Relaxed crystal structures

BaTa2O6 (P-31m), relaxed in r2SCANh:
{"group": "P-31m", "cell": {"a": 5.341, "c": 5.68}, "sites": [["Ba", "1a", 0, 0, 0], ["Ta", "2d", "1/3", "2/3", 0.5], ["O", "6k", 0.395, 0, 0.3039]]}

ScVO4 (I41/amd), relaxed in r2SCANh:
{"group": "I4_1/amd", "origin": 2, "cell": {"a": 6.765, "c": 6.1}, "sites": [["Sc", "4a", 0, 0.75, 0.125], ["V", "4b", 0, 0.25, 0.375], ["O", "16h", 0, 0.0576, 0.1972]]}

YVO4 (I41/amd), relaxed in r2SCANh:
{"group": "I4_1/amd", "origin": 2, "cell": {"a": 7.113, "c": 6.27}, "sites": [["Y", "4a", 0, 0.75, 0.125], ["V", "4b", 0, 0.25, 0.375], ["O", "16h", 0, 0.0664, 0.2018]]}

KNdO2 (R-3m), relaxed in r2SCANh:
{"group": "R-3m", "cell": {"a": 3.619, "c": 18.699}, "sites": [["K", "3a", 0, 0, 0], ["Nd", "3b", 0, 0, 0.5], ["O", "6c", 0, 0, 0.231]]}

Nd2O3 (Ia-3), relaxed in r2SCANh:
{"group": "Ia-3", "cell": {"a": 11.125}, "sites": [["Nd", "8b", 0.25, 0.25, 0.25], ["Nd", "24d", 0.9693, 0, 0.25], ["O", "48e", 0.3905, 0.1495, 0.3786]]}

Ba2SnO4 (I4/mmm), relaxed in r2SCANh:
{"group": "I4/mmm", "cell": {"a": 4.145, "c": 13.296}, "sites": [["Ba", "4e", 0, 0, 0.3539], ["Sn", "2a", 0, 0, 0], ["O", "4c", 0, 0.5, 0], ["O", "4e", 0, 0, 0.1548]]}
